Relaxed point defects in ScInN2 (R-3m)

Each is one defect in a periodic cell, named by the atoms that it adds and removes. Nearby atoms may have rearranged, and its site needn't be the most stable one. Unless it was free, the lattice is the bulk crystal's, which may come from another functional.

One N vacancy (In15N29Sc15, charge +3), loosely relaxed in r2SCAN:
59
Lattice="4.8875 6.5842 5.2182 -3.2583 7.5248 -5.2182 -4.8875 6.5842 5.2182" pbc="T T T"
In -1.527 6.527 -2.699
In -3.253 9.519 -2.692
N -1.662 4.746 -1.264
N -4.867 10.284 -1.259
N -1.647 10.289 -1.255
Sc -0.014 5.658 0.002
Sc -3.256 11.257 -0.009
Sc 0.017 11.312 -0.033
Sc -1.481 8.548 0.11
N -0.004 3.791 1.225
N -1.657 6.608 1.199
N 1.635 6.603 1.236
N -3.254 9.366 1.198
N 0.015 9.417 1.247
N -4.87 12.211 1.22
N -1.637 12.212 1.219
N -3.255 15.049 1.238
N 1.633 12.246 1.278
N -6.538 15.036 1.302
N 0.025 15.042 1.289
In -0.093 13.112 2.516
In -1.619 4.714 2.62
In 1.637 4.715 2.592
In -3.256 7.518 2.592
In 0.016 7.511 2.618
In -4.869 10.345 2.618
In -1.638 10.349 2.622
In 1.63 10.35 2.623
In -3.257 13.166 2.595
In -4.886 15.99 2.602
In -1.63 15.982 2.608
N -3.258 5.63 3.972
N 0 5.631 3.958
N 3.26 5.63 3.971
N -4.895 8.464 3.971
N -1.626 8.466 3.967
N 1.636 8.461 3.976
N -3.257 11.29 3.951
N 0.038 11.337 3.953
N -4.924 14.113 3.968
N -1.585 14.111 3.966
N -3.255 16.926 3.973
Sc -4.874 6.597 5.201
Sc -1.614 6.572 5.193
Sc 1.611 6.572 5.195
Sc -3.245 9.441 5.198
Sc -0.019 9.355 5.218
Sc 3.273 9.376 5.196
Sc -1.611 12.237 5.223
Sc -3.257 15.043 5.202
Sc -1.646 17.893 5.188
Sc 1.627 12.056 5.331
Sc -0.142 15.131 5.33
N 0.03 13.188 6.425
N 1.639 10.34 6.472
N -1.625 10.353 6.455
N -1.636 16.002 6.464
In -0.014 11.282 7.833
In -1.64 14.093 7.84

One N vacancy (In15N29Sc15, charge -3), loosely relaxed in r2SCAN:
59
Lattice="4.8875 6.5842 5.2182 -3.2583 7.5248 -5.2182 -4.8875 6.5842 5.2182" pbc="T T T"
In -1.737 6.665 -2.453
In -3.256 9.28 -2.462
N -1.575 4.559 -1.208
N -4.997 10.474 -1.218
N -1.521 10.472 -1.219
Sc -1.598 8.482 -0.102
Sc -1.607 2.782 0.02
Sc 0.004 5.637 -0.037
Sc -6.528 11.311 0.034
Sc -3.263 11.293 -0.029
Sc 0.014 11.313 0.045
Sc -8.138 14.102 0.004
Sc -4.911 14.105 0.003
Sc -1.601 14.101 0.018
N -0.038 15.045 1.146
N -6.469 15.084 1.101
N -1.653 6.59 1.184
N -3.263 9.383 1.188
N -0.01 9.406 1.242
N 1.635 12.247 1.187
N -3.264 15.049 1.244
N 0.009 3.733 1.27
N 1.642 6.566 1.264
N -1.63 12.241 1.277
N -4.897 12.251 1.281
In -1.63 4.691 2.594
In 1.634 4.694 2.601
In -3.259 7.515 2.568
In -0.003 7.513 2.601
In -1.626 10.342 2.585
In 1.634 10.349 2.614
In -4.887 10.351 2.593
In -3.251 13.179 2.599
In -4.89 15.99 2.604
In -1.627 15.988 2.611
In 0.135 13.255 2.788
N -0.008 5.63 3.943
N -3.26 5.651 3.921
N -1.632 8.44 3.923
N 1.617 8.438 3.946
N -4.867 8.458 3.926
N -3.248 11.281 3.95
N 3.263 5.658 3.951
N -0.038 11.134 3.986
N -4.738 14.111 4.025
N -1.746 14.145 4.001
N -3.262 16.94 3.959
Sc -3.265 9.372 5.209
Sc 0.003 9.381 5.208
Sc -1.615 12.234 5.185
Sc 1.639 12.157 5.166
Sc -3.263 15.074 5.231
Sc -0.044 15.081 5.155
N 1.622 10.335 6.444
N 0.015 13.173 6.414
N -1.618 10.357 6.452
N -1.625 15.999 6.474
In -0.002 11.281 7.831
In -1.626 14.103 7.827

One N vacancy (In15N29Sc15, charge +1), loosely relaxed in r2SCAN:
59
Lattice="4.8875 6.5842 5.2182 -3.2583 7.5248 -5.2182 -4.8875 6.5842 5.2182" pbc="T T T"
In -1.657 6.602 -2.596
In -3.258 9.365 -2.591
N -1.641 4.707 -1.249
N -4.893 10.323 -1.248
N -1.619 10.322 -1.243
Sc -0.007 5.65 -0.001
Sc -3.257 11.277 0.001
Sc 0.018 11.311 -0.019
Sc -1.63 14.098 -0.003
Sc -1.526 8.529 0.054
N 0 3.755 1.249
N -1.641 6.595 1.208
N 1.631 6.591 1.24
N -3.256 9.394 1.21
N 0.005 9.406 1.242
N 1.633 12.212 1.238
N -6.507 15.058 1.216
N -3.255 15.053 1.236
N -0.004 15.06 1.219
N -4.898 12.235 1.25
N -1.616 12.234 1.252
In -1.609 4.693 2.615
In 1.624 4.694 2.596
In -3.251 7.525 2.583
In 0.01 7.508 2.616
In 1.635 10.34 2.606
In -4.884 10.363 2.61
In -1.628 10.362 2.61
In -3.259 13.167 2.594
In 0.032 13.184 2.616
In -4.881 15.992 2.591
In -1.631 15.99 2.598
N -3.257 5.63 3.954
N 0.004 5.626 3.966
N 3.259 5.63 3.962
N -4.891 8.461 3.953
N -1.621 8.463 3.95
N 1.635 8.456 3.963
N -3.258 11.29 3.957
N 0.022 11.291 3.971
N -4.893 14.122 3.977
N -1.62 14.122 3.976
N -3.258 16.927 3.96
Sc -4.877 6.593 5.194
Sc -1.636 6.58 5.212
Sc -3.26 9.41 5.215
Sc -0.01 9.373 5.2
Sc 3.273 9.379 5.209
Sc -1.622 12.231 5.213
Sc -3.255 15.041 5.193
Sc -1.642 17.889 5.206
Sc 1.633 12.112 5.276
Sc -0.096 15.106 5.273
N 0.024 13.185 6.425
N -1.622 10.354 6.453
N 1.633 10.355 6.458
N -1.624 15.99 6.458
In -0.01 11.287 7.825
In -1.637 14.092 7.829

One N vacancy (In15N29Sc15, charge -1), loosely relaxed in r2SCAN:
59
Lattice="4.8875 6.5842 5.2182 -3.2583 7.5248 -5.2182 -4.8875 6.5842 5.2182" pbc="T T T"
In -1.681 6.694 -2.559
In -3.192 9.303 -2.555
N -1.658 4.712 -1.256
N -4.883 10.304 -1.259
N -1.569 10.401 -1.222
Sc -1.613 2.801 -0.001
Sc -0.019 5.657 -0.02
Sc -1.536 8.524 -0.001
Sc -6.518 11.313 0
Sc -3.242 11.28 -0.004
Sc 0.028 11.332 0.021
Sc -1.601 14.102 0.024
N -6.451 15.094 1.089
N -1.663 6.597 1.182
N -3.261 9.378 1.187
N 0 9.417 1.245
N 1.669 12.235 1.24
N -3.25 15.046 1.246
N 0.019 15.076 1.201
N 0.001 3.744 1.251
N 1.622 6.575 1.264
N -4.895 12.24 1.251
N -1.612 12.242 1.273
In -1.612 4.673 2.597
In 1.628 4.694 2.601
In -3.256 7.516 2.576
In 0.003 7.509 2.614
In -1.631 10.347 2.597
In -4.903 10.365 2.59
In 1.622 10.355 2.606
In -3.263 13.171 2.596
In -4.869 15.999 2.602
In -1.627 15.975 2.607
In 0.071 13.219 2.786
N -3.242 5.614 3.933
N -1.625 8.442 3.921
N -4.889 8.472 3.933
N -3.277 11.285 3.941
N 0.012 5.617 3.951
N 3.269 5.644 3.974
N 1.638 8.445 3.966
N -0.05 11.142 3.994
N -4.84 14.111 3.993
N -1.782 14.126 4.002
N -3.247 16.947 3.968
Sc -4.866 6.604 5.213
Sc -1.63 6.583 5.203
Sc -3.254 9.394 5.193
Sc -0.004 9.379 5.204
Sc 1.58 12.147 5.218
Sc -1.643 12.226 5.191
Sc -0.084 15.049 5.219
Sc -3.257 15.062 5.226
N 1.626 10.355 6.447
N -0.006 13.165 6.447
N -1.63 10.353 6.465
N -1.619 15.986 6.463
In -0.006 11.282 7.829
In -1.636 14.096 7.834

One N vacancy (In15N29Sc15, charge +2, atomic moments summing to 0.5 μB), relaxed in r2SCAN:
59
Lattice="4.8875 6.5842 5.2182 -3.2583 7.5248 -5.2182 -4.8875 6.5842 5.2182" pbc="T T T"
In -1.585 6.561 -2.652
In -3.255 9.456 -2.65
N -1.652 4.725 -1.258
N -4.88 10.304 -1.256
N -1.635 10.307 -1.251
Sc -0.009 5.655 0
Sc -3.257 11.266 -0.003
Sc 0.017 11.309 -0.024
Sc -1.512 8.535 0.078
N 0 3.773 1.236
N -1.648 6.601 1.208
N 1.633 6.597 1.238
N -3.255 9.382 1.21
N 0.006 9.408 1.242
N -4.885 12.223 1.238
N -1.627 12.222 1.237
N -3.255 15.053 1.237
N 1.633 12.228 1.263
N -6.523 15.047 1.264
N 0.012 15.05 1.26
In -1.614 4.704 2.616
In 1.632 4.706 2.595
In -3.254 7.522 2.59
In 0.013 7.509 2.617
In 1.63 10.34 2.614
In -4.876 10.351 2.616
In -1.633 10.352 2.617
In -0.04 13.144 2.562
In -3.258 13.168 2.595
In -4.882 15.995 2.595
In -1.632 15.989 2.601
N -3.257 5.63 3.964
N 0.003 5.629 3.963
N 3.26 5.629 3.969
N -4.893 8.46 3.965
N -1.624 8.462 3.96
N 1.636 8.457 3.971
N -3.257 11.29 3.955
N 0.029 11.312 3.96
N -4.909 14.12 3.97
N -1.603 14.118 3.969
N -3.256 16.927 3.967
Sc -4.876 6.594 5.199
Sc -1.626 6.575 5.205
Sc 1.619 6.572 5.207
Sc -3.251 9.425 5.206
Sc -0.015 9.366 5.209
Sc 3.272 9.379 5.203
Sc -1.615 12.235 5.218
Sc -3.255 15.042 5.197
Sc -1.641 17.888 5.198
Sc 1.629 12.092 5.297
Sc -0.112 15.115 5.297
N 0.025 13.187 6.429
N -1.624 10.356 6.454
N 1.637 10.352 6.462
N -1.627 15.994 6.46
In -0.011 11.285 7.827
In -1.638 14.093 7.836

One N vacancy (In15N29Sc15, charge -2, atomic moments summing to 0.7 μB), loosely relaxed in r2SCAN:
59
Lattice="4.8875 6.5842 5.2182 -3.2583 7.5248 -5.2182 -4.8875 6.5842 5.2182" pbc="T T T"
In -1.712 6.676 -2.502
In -3.229 9.29 -2.506
N -1.608 4.625 -1.234
N -4.945 10.397 -1.237
N -1.549 10.435 -1.219
Sc -1.611 2.794 0.007
Sc -0.006 5.647 -0.029
Sc -1.563 8.506 -0.046
Sc -6.522 11.315 0.013
Sc -3.252 11.289 -0.013
Sc 0.021 11.324 0.032
Sc -1.603 14.101 0.022
N -6.461 15.087 1.102
N -1.655 6.596 1.183
N -3.262 9.381 1.188
N -0.008 9.409 1.241
N 1.65 12.236 1.215
N -3.258 15.047 1.244
N -0.013 15.061 1.17
N 0.006 3.737 1.264
N 1.633 6.57 1.263
N -4.899 12.247 1.268
N -1.622 12.241 1.275
In -1.624 4.684 2.594
In 1.632 4.695 2.602
In -3.256 7.514 2.573
In 0.002 7.509 2.609
In -1.629 10.345 2.593
In 1.629 10.348 2.607
In -4.894 10.356 2.592
In -3.258 13.175 2.599
In -4.88 15.996 2.602
In -1.63 15.982 2.607
In 0.102 13.238 2.786
N -3.253 5.632 3.93
N 0.001 5.622 3.947
N -1.629 8.44 3.923
N -4.877 8.46 3.931
N -3.263 11.283 3.947
N 3.268 5.65 3.964
N 1.628 8.44 3.956
N -0.043 11.137 3.989
N -4.794 14.112 4.01
N -1.768 14.135 4
N -3.257 16.944 3.962
Sc -4.874 6.59 5.222
Sc -1.641 6.583 5.214
Sc -3.26 9.383 5.204
Sc 0.001 9.382 5.207
Sc -1.627 12.23 5.186
Sc 1.614 12.162 5.186
Sc -3.257 15.068 5.227
Sc -0.057 15.066 5.182
N 1.624 10.347 6.442
N 0.006 13.172 6.428
N -1.624 10.356 6.458
N -1.619 15.99 6.463
In -0.002 11.283 7.826
In -1.631 14.098 7.829

One N vacancy (In15N29Sc15, charge -4, atomic moments summing to 0.7 μB), loosely relaxed in r2SCAN:
59
Lattice="4.8875 6.5842 5.2182 -3.2583 7.5248 -5.2182 -4.8875 6.5842 5.2182" pbc="T T T"
In -1.731 6.645 -2.485
In -3.254 9.29 -2.491
N -1.57 4.554 -1.21
N -4.99 10.476 -1.217
N -1.522 10.467 -1.223
Sc -1.645 8.456 -0.124
Sc -1.621 2.799 0.027
Sc 0.002 5.643 -0.028
Sc -6.525 11.294 0.036
Sc -3.262 11.294 -0.027
Sc 0.012 11.297 0.042
Sc -1.6 14.101 0.012
N 1.633 12.231 1.149
N -6.468 15.08 1.107
N -0.04 15.051 1.126
N -1.609 6.569 1.229
N -3.258 9.438 1.228
N 0.014 3.726 1.27
N 1.638 6.57 1.264
N 0.002 9.424 1.267
N -4.899 12.258 1.275
N -1.623 12.252 1.274
N -3.263 15.042 1.251
In -3.256 7.525 2.54
In -1.63 4.696 2.588
In 1.632 4.695 2.6
In -0.008 7.526 2.596
In -4.886 10.35 2.59
In -1.628 10.343 2.586
In 1.631 10.356 2.625
In -3.256 13.167 2.606
In -4.889 15.983 2.614
In -1.626 15.977 2.624
In 0.119 13.239 2.743
N -3.26 5.658 3.924
N 3.26 5.659 3.944
N -1.635 8.437 3.935
N -4.866 8.455 3.931
N -0.002 5.638 3.955
N 1.613 8.44 3.951
N -0.055 11.118 3.997
N -3.252 11.275 3.968
N -4.746 14.118 4.023
N -1.765 14.137 4.01
N -3.26 16.934 3.959
Sc 1.637 12.243 5.12
Sc 0.021 15.042 5.111
Sc -4.88 6.576 5.205
Sc -1.653 6.586 5.215
Sc -3.265 9.368 5.207
Sc 0.015 9.398 5.226
Sc -1.614 12.232 5.19
Sc -3.261 15.072 5.243
N -0.013 13.156 6.441
N -1.624 10.342 6.465
N 1.626 10.32 6.475
N -1.631 16.008 6.496
In 0.005 11.281 7.824
In -1.621 14.114 7.818

One Sc vacancy (In15N30Sc14, charge -3), loosely relaxed in r2SCAN:
59
Lattice="4.8875 6.5842 5.2182 -3.2583 7.5248 -5.2182 -4.8875 6.5842 5.2182" pbc="T T T"
In -1.682 6.623 -2.69
In -3.263 9.337 -2.686
N -3.267 7.512 -1.255
N -1.631 4.731 -1.234
N -4.87 10.327 -1.232
N -1.652 10.324 -1.238
Sc -1.582 2.747 -0.004
Sc -3.25 5.635 0
Sc -0.009 5.651 -0.039
Sc -1.629 8.477 -0.002
Sc -3.253 11.285 -0.049
Sc 0.047 11.373 0.004
N 0.003 3.765 1.241
N -1.626 6.596 1.23
N 1.627 6.598 1.234
N -3.245 9.414 1.233
N -4.894 12.24 1.244
N -1.622 12.24 1.238
N -3.257 15.06 1.245
N -0.014 9.385 1.257
N 1.628 12.096 1.327
N -6.407 15.129 1.322
N -0.109 15.125 1.322
In 0.042 13.199 2.535
In -1.621 4.684 2.59
In 1.62 4.686 2.588
In -0.006 7.502 2.617
In 1.636 10.324 2.632
In -4.894 10.377 2.579
In -1.629 10.351 2.605
In -3.251 13.197 2.596
In -4.879 16.011 2.626
In -1.637 16.012 2.624
In -3.299 7.498 2.679
N -3.148 5.573 3.892
N 3.148 5.571 3.891
N -4.884 8.604 3.885
N -0.002 5.64 3.968
N -1.635 8.462 3.971
N 1.635 8.463 3.967
N -3.243 11.315 3.956
N -0.014 11.285 3.98
N -4.884 14.1 3.98
N -1.632 14.101 3.984
N -3.262 16.931 3.971
Sc -1.701 6.586 5.215
Sc 1.706 6.594 5.214
Sc -3.302 9.324 5.209
Sc -1.629 12.219 5.217
Sc -0.01 15.063 5.216
Sc -1.676 17.95 5.215
Sc -0.003 9.413 5.261
Sc -3.246 15.046 5.253
N 1.612 10.37 6.446
N -1.627 15.967 6.449
N -1.607 10.374 6.452
N 0.007 13.186 6.472
In 0.004 11.36 7.901
In -1.577 14.079 7.905

One In vacancy (In14N30Sc15, charge -3), loosely relaxed in r2SCAN:
59
Lattice="4.8875 6.5842 5.2182 -3.2583 7.5248 -5.2182 -4.8875 6.5842 5.2182" pbc="T T T"
In -1.626 6.574 -2.614
In -3.268 9.419 -2.616
N -1.627 4.694 -1.265
N -4.893 10.346 -1.259
N -1.621 10.353 -1.271
N -3.258 7.525 -1.241
Sc -1.624 2.837 0.012
Sc -0.005 5.632 -0.022
Sc -6.511 11.286 0.014
Sc -3.271 11.291 -0.026
Sc 0.002 11.286 -0.004
Sc -3.261 5.708 0.094
Sc -4.837 8.438 0.087
Sc -1.678 8.436 0.078
N -1.549 6.549 1.144
N -3.256 9.5 1.145
N 1.627 6.598 1.239
N -0.002 9.407 1.247
N -4.888 12.231 1.249
N -1.621 12.241 1.22
N -6.522 15.055 1.235
N -0.006 3.776 1.255
N 1.618 12.224 1.259
N -3.242 15.063 1.251
N -0.009 15.051 1.256
In 1.626 4.708 2.572
In -1.68 4.792 2.603
In -0.082 7.529 2.603
In -4.842 10.258 2.604
In -1.674 10.263 2.598
In 1.626 10.349 2.636
In -3.265 13.163 2.574
In -0.001 13.163 2.607
In -4.887 15.998 2.598
In -1.623 15.999 2.629
N -0.005 5.666 3.946
N -3.257 11.257 3.927
N -0.009 11.28 3.949
N -4.88 14.109 3.947
N 3.259 5.642 3.962
N 1.628 8.457 3.966
N -1.647 14.101 3.954
N -3.268 16.92 3.982
N -3.262 5.552 4.062
N -4.97 8.503 4.064
N -1.554 8.508 4.059
Sc -4.836 6.619 5.129
Sc -1.686 6.616 5.122
Sc -3.254 9.344 5.115
Sc 1.627 6.61 5.208
Sc -0.004 9.42 5.226
Sc -1.624 12.218 5.199
Sc -3.257 15.027 5.214
N -0.079 13.13 6.367
N -1.625 10.36 6.476
N 1.625 10.38 6.496
N -1.631 15.971 6.482
In 0.045 11.375 7.826
In -1.552 14.108 7.825

One interstitial N atom (In15N31Sc15, charge +1, atomic moments summing to 1.6 μB), loosely relaxed in r2SCAN:
61
Lattice="4.8875 6.5842 5.2182 -3.2583 7.5248 -5.2182 -4.8875 6.5842 5.2182" pbc="T T T"
Sc -3.265 7.536 -5.196
In -1.519 6.516 -2.72
In -3.269 9.562 -2.723
N -2.758 7.837 -1.511
N -1.676 4.725 -1.233
N -4.892 10.304 -1.235
N -1.613 10.384 -1.235
N -3.783 7.215 -1.086
Sc -0.03 5.66 0.002
Sc -3.266 11.267 -0.011
Sc -0.01 11.304 -0.021
Sc -1.523 8.534 0.131
N -0.025 3.806 1.233
N -1.67 6.598 1.243
N -3.276 9.386 1.242
N -4.877 12.209 1.234
N -1.674 12.212 1.242
N -6.503 15.071 1.205
N 1.602 6.596 1.272
N 0.005 9.437 1.279
N 1.62 12.254 1.281
N -3.276 15.04 1.254
N -0.004 15.049 1.278
In -0.144 13.088 2.51
In -1.647 4.717 2.64
In 1.632 4.725 2.617
In -3.292 7.511 2.617
In -0.008 7.521 2.631
In -4.898 10.339 2.639
In -1.665 10.329 2.645
In 1.6 10.367 2.64
In -3.278 13.17 2.624
In -4.915 15.983 2.623
In -1.642 15.968 2.631
N -3.274 5.625 3.985
N -0.016 5.635 3.97
N 3.242 5.647 4.012
N -1.65 8.444 3.966
N -4.915 8.467 3.989
N 1.611 8.453 3.993
N -0.052 11.238 3.996
N -3.289 11.278 3.97
N -4.869 14.108 3.992
N -1.683 14.098 3.998
N -3.27 16.931 3.989
Sc -1.641 6.597 5.205
Sc 1.595 6.589 5.217
Sc -3.258 9.411 5.21
Sc -0.042 9.38 5.238
Sc 3.239 9.379 5.202
Sc -1.642 12.226 5.237
Sc -3.276 15.035 5.22
Sc -1.663 17.882 5.2
Sc 1.602 12.077 5.35
Sc -0.134 15.117 5.347
N -1.653 10.346 6.477
N 1.611 10.312 6.503
N -0.051 13.15 6.54
N -1.668 16.014 6.502
In -0.043 11.274 7.862
In -1.662 14.095 7.865

One interstitial N atom (In15N31Sc15, charge +3), loosely relaxed in r2SCAN:
61
Lattice="4.8875 6.5842 5.2182 -3.2583 7.5248 -5.2182 -4.8875 6.5842 5.2182" pbc="T T T"
In -1.622 6.567 -2.584
In -3.281 9.383 -2.565
N -1.591 4.71 -1.219
N -3.264 7.514 -1.222
N -4.892 10.328 -1.223
N -1.628 10.335 -1.228
Sc -1.616 2.832 0.038
Sc -3.257 5.644 0.009
Sc -4.864 8.493 -0.016
Sc -1.653 8.49 -0.02
Sc -3.249 11.294 0.012
Sc 0.017 11.276 -0.007
Sc 1.6 14.049 0.035
Sc -4.872 14.061 -0.005
Sc -0.198 5.775 0.161
N 0.029 9.376 1.239
N -3.258 15.096 1.24
N -0.012 3.762 1.292
N -1.666 6.625 1.303
N 1.63 6.598 1.282
N -3.255 9.417 1.279
N -4.875 12.226 1.28
N -1.629 12.224 1.281
N 1.631 12.215 1.271
N -6.507 14.999 1.309
N 0.002 15.054 1.264
In -5.022 10.268 2.506
In -1.49 10.272 2.499
In -3.248 13.325 2.496
In 1.629 4.695 2.612
In 1.626 10.346 2.632
In -0.008 13.168 2.619
In -1.611 16.014 2.613
In -1.651 4.686 2.66
In -3.262 7.539 2.657
In 0.013 7.524 2.678
In -4.88 15.995 2.664
N -3.255 11.286 3.605
N -3.257 5.624 4.009
N -0.005 5.635 3.995
N 3.268 5.633 3.993
N -4.859 8.496 4.004
N -1.66 8.494 3.995
N 1.631 8.475 3.987
N -0.038 11.298 4.002
N -4.872 14.053 3.991
N -1.64 14.058 3.989
N -3.252 16.905 3.987
N -3.256 11.266 4.782
Sc 1.648 6.6 5.211
Sc -0.014 9.429 5.244
Sc -3.25 15.028 5.225
Sc -1.648 17.863 5.22
Sc -3.26 9.156 5.381
Sc -1.427 12.365 5.375
N -1.611 10.352 6.506
N 1.632 10.371 6.474
N 0.044 13.207 6.522
N -1.653 15.965 6.463
In 0.031 11.275 7.875
In -1.634 14.11 7.895

One interstitial N atom (In15N31Sc15, charge -1), loosely relaxed in r2SCAN:
61
Lattice="4.8875 6.5842 5.2182 -3.2583 7.5248 -5.2182 -4.8875 6.5842 5.2182" pbc="T T T"
Sc -3.26 7.519 -5.171
In -1.614 6.572 -2.585
In -3.265 9.389 -2.566
N -1.617 4.705 -1.211
N -3.262 7.494 -1.234
N -4.909 10.317 -1.21
N -1.625 10.328 -1.213
Sc -1.613 2.839 0.046
Sc -3.254 5.644 0.041
Sc -4.872 8.464 0.006
Sc -1.648 8.462 0.009
Sc -3.258 11.284 0.016
Sc 0.005 11.294 0.002
Sc -4.901 14.091 0.006
Sc -1.61 14.103 0
Sc -0.042 5.682 0.098
N -3.257 9.354 1.153
N -4.936 12.254 1.162
N -1.578 12.255 1.161
N -1.652 6.604 1.313
N 0.01 9.406 1.271
N 1.631 12.22 1.278
N -6.513 15.029 1.305
N -0.001 15.047 1.274
N -3.252 15.056 1.265
N -0.06 3.728 1.382
N 1.635 6.664 1.396
In -4.959 10.306 2.533
In -1.56 10.308 2.531
In -3.253 13.232 2.532
In 1.629 4.695 2.62
In -3.261 7.546 2.639
In -0.014 13.152 2.628
In -1.622 15.992 2.632
In -1.637 4.697 2.662
In 0.004 7.523 2.674
In 1.631 10.353 2.654
In -4.882 15.986 2.662
N -3.26 11.263 3.327
N -3.271 5.64 3.998
N -0.002 5.638 4.008
N 3.278 5.642 4.011
N -4.882 8.471 4.013
N -1.633 8.478 3.996
N 1.633 8.492 4.022
N -0.011 11.282 4.007
N -4.869 14.082 4
N -1.641 14.08 3.991
N -3.242 16.902 4.011
N -3.254 11.308 4.741
Sc -1.636 17.869 5.227
Sc -3.253 9.364 5.294
Sc -0.012 9.413 5.263
Sc -1.574 12.262 5.312
Sc -3.253 15.027 5.263
N 1.635 10.361 6.497
N 0.026 13.191 6.527
N -1.635 15.988 6.497
N -1.56 10.316 6.599
In 0.015 11.286 7.874
In -1.625 14.11 7.893

One interstitial N atom (In15N31Sc15, charge -3), relaxed in r2SCAN:
61
Lattice="4.8875 6.5842 5.2182 -3.2583 7.5248 -5.2182 -4.8875 6.5842 5.2182" pbc="T T T"
In -1.621 6.589 -2.625
In -3.246 9.415 -2.616
N -1.62 4.664 -1.282
N -3.219 7.56 -1.318
N -4.883 10.395 -1.255
N -1.629 10.356 -1.248
N -0.009 13.168 -0.679
Sc -1.629 2.835 0.002
Sc -3.255 5.682 -0.031
Sc 0 5.672 -0.027
Sc -4.863 8.457 -0.038
Sc -1.621 8.49 0.004
Sc -6.509 11.281 0.015
Sc -3.269 11.296 0.02
Sc -0.001 11.333 0.075
Sc -1.598 14.098 0.068
Sc 1.593 14.093 0.056
N 1.365 6.749 1.017
N 0.001 3.765 1.248
N -1.63 6.579 1.209
N -3.237 9.456 1.223
N -4.886 12.234 1.224
N -6.514 15.029 1.232
N -0.027 9.424 1.264
N -1.683 12.213 1.334
N 1.682 12.196 1.319
N -3.263 15.023 1.265
N -0.001 15.13 1.32
In -1.627 4.713 2.594
In -3.263 7.514 2.569
In 0.004 7.516 2.572
In -4.882 10.344 2.601
In -1.636 10.348 2.637
In 1.625 10.338 2.62
In -3.258 13.168 2.638
In -0.011 13.166 2.629
In -4.893 15.996 2.572
In -1.634 15.997 2.619
In 1.555 4.662 2.66
N -4.907 8.43 3.935
N -1.636 8.385 3.875
N 1.648 8.435 3.948
N -4.93 14.141 3.895
N -3.261 5.632 3.965
N 0.002 5.639 3.963
N -3.283 11.263 3.955
N 0.005 11.273 3.959
N -1.628 14.128 3.958
N -3.264 16.96 3.955
Sc -1.634 6.591 5.217
Sc -3.24 9.383 5.189
Sc -0.021 9.389 5.192
Sc -3.283 15.046 5.194
Sc -1.628 12.229 5.334
N -1.63 10.013 6.223
N 0.268 13.341 6.236
N 1.635 10.349 6.457
N -1.625 16.005 6.455
N -1.626 12.211 7.344
In -1.633 14.186 7.85
In 0.08 11.242 7.869

One interstitial N atom (In15N31Sc15, charge +2, atomic moments summing to 0.8 μB), loosely relaxed in r2SCAN:
61
Lattice="4.8875 6.5842 5.2182 -3.2583 7.5248 -5.2182 -4.8875 6.5842 5.2182" pbc="T T T"
In -1.514 6.514 -2.733
In -3.262 9.563 -2.734
N -2.813 7.791 -1.386
N -1.679 4.739 -1.238
N -3.854 7.189 -1.155
N -4.884 10.289 -1.242
N -1.636 10.343 -1.247
Sc -0.004 0.017 0.012
Sc -0.032 5.662 0.007
Sc -3.273 11.264 -0.015
Sc -0.001 11.302 -0.035
Sc -1.503 8.55 0.17
N -0.023 3.81 1.23
N -1.667 6.603 1.249
N -3.274 9.388 1.249
N -4.876 12.211 1.228
N -1.687 12.198 1.223
N -6.521 15.061 1.239
N 1.605 6.603 1.266
N 0.023 9.446 1.288
N 1.626 12.252 1.269
N -3.273 15.041 1.253
N 0 15.055 1.274
In -0.162 13.076 2.437
In -1.639 4.714 2.645
In 1.632 4.726 2.604
In -3.286 7.514 2.625
In 0.001 7.521 2.637
In 1.606 10.372 2.647
In -3.28 13.169 2.619
In -4.91 15.982 2.619
In -1.637 15.967 2.634
In -4.896 10.348 2.652
In -1.662 10.335 2.656
N -3.27 5.627 3.984
N -0.014 5.633 3.967
N 3.237 5.636 4.003
N -4.914 8.469 3.989
N -1.643 8.453 3.976
N 1.614 8.454 3.994
N -3.282 11.285 3.97
N -0.031 11.266 3.997
N -4.898 14.108 3.984
N -1.669 14.099 3.992
N -3.275 16.927 3.99
Sc -1.638 6.59 5.2
Sc 1.589 6.59 5.201
Sc -3.254 9.422 5.21
Sc -0.039 9.371 5.245
Sc 3.241 9.381 5.196
Sc -1.633 12.236 5.236
Sc -3.273 15.045 5.232
Sc -1.659 17.883 5.187
Sc 1.611 12.063 5.38
Sc -0.136 15.139 5.382
N -1.65 10.346 6.478
N 1.616 10.319 6.505
N -0.038 13.16 6.535
N -1.664 16.015 6.496
In -0.042 11.275 7.86
In -1.662 14.096 7.865

One interstitial Sc atom (In15N30Sc16, charge +3), loosely relaxed in r2SCAN:
61
Lattice="4.8875 6.5842 5.2182 -3.2583 7.5248 -5.2182 -4.8875 6.5842 5.2182" pbc="T T T"
In -1.67 6.605 -2.682
In -3.252 9.405 -2.609
N -1.655 4.709 -1.27
N -3.258 7.527 -1.259
N -1.631 10.304 -1.19
N -4.872 10.359 -1.241
Sc -0.329 5.884 -0.172
Sc -1.677 8.547 0.007
Sc -4.848 8.561 -0.019
Sc -4.847 14.015 0.005
Sc 1.591 14.018 -0.031
Sc 0.048 11.24 0.095
Sc -3.299 11.28 0.111
Sc -1.625 14.181 0.095
N -1.649 6.597 1.231
N 1.635 12.221 1.236
N -6.519 15.008 1.232
N 0.014 15.082 1.238
N 0 3.751 1.285
N 1.629 6.571 1.266
N -3.263 9.405 1.255
N 0.01 9.393 1.267
N -4.9 12.226 1.255
N -1.616 12.242 1.25
N -3.26 15.068 1.257
In -3.258 7.467 2.536
In 0.042 13.211 2.538
In -1.63 4.696 2.616
In 0.007 7.516 2.619
In -4.907 10.337 2.61
In -1.62 10.347 2.615
In 1.643 10.325 2.615
In -3.255 13.186 2.602
In -4.888 15.988 2.61
In -1.627 16.02 2.615
In 1.626 4.699 3.149
N -4.903 8.416 3.925
N -1.612 8.414 3.928
N -3.265 11.288 3.862
N 0.032 11.294 3.946
N -4.91 14.15 3.933
N -1.606 14.154 3.936
N -3.258 5.623 3.957
N -0.034 5.651 4.026
N 3.292 5.651 4.012
N 1.632 8.457 3.978
N -3.268 16.919 3.981
Sc -3.257 8.952 5.043
Sc -1.286 12.466 5.047
Sc 0.014 9.385 5.223
Sc 3.254 9.395 5.227
Sc 1.63 12.212 5.203
Sc -3.247 15.088 5.222
Sc -1.632 17.86 5.203
Sc -3.252 11.259 5.851
N 0.027 13.18 6.446
N -1.619 10.332 6.498
N 1.632 10.351 6.45
N -1.63 15.984 6.465
In 0.005 11.273 7.832
In -1.634 14.102 7.824
